Relaxed structures: In2Al3P3S3

In In2Al3P3S3, every In atom was replaced by Sc, Lu, Tl or Bi. Each began in the structure of In2Al3P3S3, and the atoms and the lattice relaxed within its symmetry.

In2Al3P3S3 (Pmm2), relaxed in N12 (VASP):
{"group": "Pmm2", "cell": {"a": 3.871, "b": 11.807, "c": 5.438}, "sites": [["Al", "1a", 0, 0, 0.0142], ["Al", "2h", 0.5, 0.1604, 0.5126], ["In", "2g", 0, 0.3346, 0.0011], ["P", "1c", 0.5, 0, 0.7675], ["P", "2g", 0, 0.1594, 0.2683], ["S", "1b", 0, 0.5, 0.2473], ["S", "2h", 0.5, 0.3263, 0.7112]]}

Sc2Al3P3S3 (Pmm2), relaxed in PBEsol (VASP):
{"group": "Pmm2", "cell": {"a": 3.917, "b": 11.945, "c": 5.472}, "sites": [["Al", "1a", 0, 0, 0.0228], ["Al", "2h", 0.5, 0.1576, 0.5125], ["P", "1c", 0.5, 0, 0.7749], ["P", "2g", 0, 0.163, 0.2686], ["S", "1b", 0, 0.5, 0.2318], ["S", "2h", 0.5, 0.3245, 0.7213], ["Sc", "2g", 0, 0.3382, 0.9903]]}

Sc2Al3P3S3 (Pmm2), relaxed in N12 (VASP):
{"group": "Pmm2", "cell": {"a": 3.883, "b": 11.944, "c": 5.43}, "sites": [["Al", "1a", 0, 0, 0.0221], ["Al", "2h", 0.5, 0.155, 0.5123], ["P", "1c", 0.5, 0, 0.7755], ["P", "2g", 0, 0.1606, 0.2699], ["S", "1b", 0, 0.5, 0.2175], ["S", "2h", 0.5, 0.3179, 0.7254], ["Sc", "2g", 0, 0.3349, 0.9924]]}

Lu2Al3P3S3 (Pmm2), relaxed in PBEsol (VASP):
{"group": "Pmm2", "cell": {"a": 3.974, "b": 12.373, "c": 5.467}, "sites": [["Al", "1a", 0, 0, 0.0257], ["Al", "2h", 0.5, 0.1512, 0.5147], ["Lu", "2g", 0, 0.3336, 0.9926], ["P", "1c", 0.5, 0, 0.7813], ["P", "2g", 0, 0.1561, 0.2749], ["S", "1b", 0, 0.5, 0.2331], ["S", "2h", 0.5, 0.3169, 0.7053]]}

Lu2Al3P3S3 (Pmm2), relaxed in N12 (VASP):
{"group": "Pmm2", "cell": {"a": 3.948, "b": 12.428, "c": 5.426}, "sites": [["Al", "1a", 0, 0, 0.0256], ["Al", "2h", 0.5, 0.1476, 0.5146], ["Lu", "2g", 0, 0.3301, 0.9952], ["P", "1c", 0.5, 0, 0.783], ["P", "2g", 0, 0.1528, 0.277], ["S", "1b", 0, 0.5, 0.2186], ["S", "2h", 0.5, 0.3094, 0.7072]]}

Tl2Al3P3S3 (Pmm2), relaxed in PBEsol (VASP):
{"group": "Pmm2", "cell": {"a": 3.924, "b": 12.006, "c": 5.483}, "sites": [["Al", "1a", 0, 0, 0.0108], ["Al", "2h", 0.5, 0.162, 0.5149], ["P", "1c", 0.5, 0, 0.766], ["P", "2g", 0, 0.1559, 0.2709], ["S", "1b", 0, 0.5, 0.2654], ["S", "2h", 0.5, 0.3313, 0.694], ["Tl", "2g", 0, 0.3336, 0.0067]]}

Tl2Al3P3S3 (Pmm2), relaxed in N12 (VASP):
{"group": "Pmm2", "cell": {"a": 3.903, "b": 12.015, "c": 5.456}, "sites": [["Al", "1a", 0, 0, 0.0095], ["Al", "2h", 0.5, 0.1585, 0.5138], ["P", "1c", 0.5, 0, 0.767], ["P", "2g", 0, 0.1533, 0.2718], ["S", "1b", 0, 0.5, 0.2557], ["S", "2h", 0.5, 0.3237, 0.6969], ["Tl", "2g", 0, 0.3312, 0.0089]]}

Bi2Al3P3S3 (Pmm2), unstable to distortion according to a learned potential, relaxed in PBEsol (VASP):
{"group": "Pmm2", "cell": {"a": 4.018, "b": 12.568, "c": 5.502}, "sites": [["Al", "1a", 0, 0, 0.0153], ["Al", "2h", 0.5, 0.1496, 0.5131], ["Bi", "2g", 0, 0.3347, 0.0052], ["P", "1c", 0.5, 0, 0.7771], ["P", "2g", 0, 0.148, 0.2781], ["S", "1b", 0, 0.5, 0.2912], ["S", "2h", 0.5, 0.3164, 0.6693]]}

Bi2Al3P3S3 (Pmm2), unstable to distortion according to a learned potential, relaxed in N12 (VASP):
{"group": "Pmm2", "cell": {"a": 3.972, "b": 12.832, "c": 5.465}, "sites": [["Al", "1a", 0, 0, 0.0204], ["Al", "2h", 0.5, 0.1431, 0.5147], ["Bi", "2g", 0, 0.3288, 0.0081], ["P", "1c", 0.5, 0, 0.7821], ["P", "2g", 0, 0.1437, 0.2813], ["S", "1b", 0, 0.5, 0.2544], ["S", "2h", 0.5, 0.3042, 0.675]]}

Bi2Al3P3S3 (Pmm2), held on the lattice of In2Al3P3S3, relaxed in r2SCAN (VASP):
{"group": "Pmm2", "cell": {"a": 3.911, "b": 11.904, "c": 5.49}, "sites": [["Al", "1a", 0, 0, 0.9921], ["Al", "2h", 0.5, 0.1568, 0.4996], ["Bi", "2g", 0, 0.3493, 0.0168], ["P", "1c", 0.5, 0, 0.7548], ["P", "2g", 0, 0.153, 0.2586], ["S", "1b", 0, 0.5, 0.3668], ["S", "2h", 0.5, 0.323, 0.6758]]}

Bi2Al3P3S3 (Pmm2), held on the lattice of In2Al3P3S3, relaxed in PBEsol (VASP):
{"group": "Pmm2", "cell": {"a": 3.898, "b": 11.838, "c": 5.465}, "sites": [["Al", "1a", 0, 0, 0.9931], ["Al", "2h", 0.5, 0.1597, 0.5013], ["Bi", "2g", 0, 0.3514, 0.0163], ["P", "1c", 0.5, 0, 0.7537], ["P", "2g", 0, 0.1549, 0.2583], ["S", "1b", 0, 0.5, 0.3753], ["S", "2h", 0.5, 0.3299, 0.6705]]}

Bi2Al3P3S3 (Pmm2), held on the lattice of In2Al3P3S3, relaxed in N12 (VASP):
{"group": "Pmm2", "cell": {"a": 3.872, "b": 11.812, "c": 5.435}, "sites": [["Al", "1a", 0, 0, 0.9996], ["Al", "2h", 0.5, 0.1555, 0.5043], ["Bi", "2g", 0, 0.3447, 0.0131], ["P", "1c", 0.5, 0, 0.7629], ["P", "2g", 0, 0.1511, 0.2665], ["S", "1b", 0, 0.5, 0.3477], ["S", "2h", 0.5, 0.3245, 0.6686]]}
